Relaxed structures: CsAuH3

In CsAuH3, one Cs atom in 6 was replaced by Rb, Sr or Ba. All runs used one cell of 30 atoms, in which the atoms and the lattice relaxed.

Rb substituting for Cs in CsAuH3 (I4/mmm), 1 in 6, relaxed in r2SCAN (VASP):
{"group": "I-4m2", "cell": {"a": 6.366, "c": 27.112}, "sites": [["Au", "2c", 0, 0.5, 0.25], ["Au", "2d", 0, 0.5, 0.75], ["Au", "4f", 0, 0.5, 0.0801], ["Au", "4f", 0, 0.5, 0.5811], ["Cs", "2a", 0, 0, 0], ["Cs", "4e", 0, 0, 0.1655], ["Cs", "4e", 0, 0, 0.3344], ["H", "4f", 0, 0.5, 0.1892], ["H", "4f", 0, 0.5, 0.5202], ["H", "4f", 0, 0.5, 0.642], ["H", "8h", 0.1822, 0.3178, 0.75], ["H", "16j", 0.1814, 0.3169, 0.4196], ["Rb", "2b", 0, 0, 0.5]]}

Rb substituting for Cs in CsAuH3 (I4/mmm), 1 in 6, relaxed in PBEsol (GPAW):
{"group": "I-4m2", "cell": {"a": 6.177, "c": 26.701}, "sites": [["Au", "2c", 0, 0.5, 0.25], ["Au", "2d", 0, 0.5, 0.75], ["Au", "4f", 0, 0.5, 0.0798], ["Au", "4f", 0, 0.5, 0.5801], ["Cs", "2a", 0, 0, 0], ["Cs", "4e", 0, 0, 0.1654], ["Cs", "4e", 0, 0, 0.3345], ["H", "4f", 0, 0.5, 0.1875], ["H", "4f", 0, 0.5, 0.5174], ["H", "4f", 0, 0.5, 0.6427], ["H", "8h", 0.1906, 0.3094, 0.75], ["H", "16j", 0.1898, 0.3085, 0.4197], ["Rb", "2b", 0, 0, 0.5]]}

Sr substituting for Cs in CsAuH3 (I4/mmm), 1 in 6, relaxed in r2SCAN (VASP):
30
Lattice="0.0078 6.2391 0.017 6.2415 0.0078 -0.0174 -3.0782 3.0777 -13.3383" pbc="T T T"
H -1.143 7.364 -13.119
Au 3.177 9.13 -13.113
H -1.145 5.077 -13.032
Au 0.087 6.223 -12.99
H 1.312 7.373 -13.016
H 1.331 5.089 -12.919
H 3.18 2.737 -11.48
Cs 0.026 3.098 -11.11
Sr 3.235 6.304 -11.112
H -0.341 6.251 -10.739
H 2.019 4.408 -9.304
Au 3.153 3.164 -9.231
H -1.938 4.38 -9.189
H 2.014 8.171 -9.172
Au -0.183 6.24 -9.089
H -1.94 8.164 -9.066
H 0.021 6.233 -7.454
Cs 0.024 3.119 -6.803
Cs 3.097 6.247 -6.723
H 3.138 3.13 -6.089
H 5.071 1.156 -4.465
H 1.152 1.148 -4.441
Au 3.137 3.131 -4.44
H 1.16 5.065 -4.417
H 5.079 5.073 -4.441
Au -0.002 6.226 -4.424
H 3.133 3.13 -2.791
Cs 0.01 3.085 -2.142
Cs 3.131 6.256 -2.062
H 0.005 6.245 -1.393

Ba substituting for Cs in CsAuH3 (I4/mmm), 1 in 6, relaxed in r2SCAN (VASP):
{"group": "I-4m2", "cell": {"a": 6.286, "c": 26.745}, "sites": [["Au", "2c", 0, 0.5, 0.25], ["Au", "2d", 0, 0.5, 0.75], ["Au", "4f", 0, 0.5, 0.0738], ["Au", "4f", 0, 0.5, 0.576], ["Ba", "2b", 0, 0, 0.5], ["Cs", "2a", 0, 0, 0], ["Cs", "4e", 0, 0, 0.162], ["Cs", "4e", 0, 0, 0.3348], ["H", "4f", 0, 0.5, 0.1883], ["H", "4f", 0, 0.5, 0.5141], ["H", "4f", 0, 0.5, 0.6377], ["H", "8h", 0.1847, 0.3153, 0.75], ["H", "16j", 0.1836, 0.306, 0.4254]]}

Ba substituting for Cs in CsAuH3 (I4/mmm), 1 in 6, relaxed in PBEsol (GPAW):
{"group": "I-4m2", "cell": {"a": 6.111, "c": 26.41}, "sites": [["Au", "2c", 0, 0.5, 0.25], ["Au", "2d", 0, 0.5, 0.75], ["Au", "4f", 0, 0.5, 0.074], ["Au", "4f", 0, 0.5, 0.5752], ["Ba", "2b", 0, 0, 0.5], ["Cs", "2a", 0, 0, 0], ["Cs", "4e", 0, 0, 0.1619], ["Cs", "4e", 0, 0, 0.335], ["H", "4f", 0, 0.5, 0.1868], ["H", "4f", 0, 0.5, 0.5114], ["H", "4f", 0, 0.5, 0.6384], ["H", "8h", 0.1929, 0.3071, 0.75], ["H", "16j", 0.1919, 0.2969, 0.4248]]}
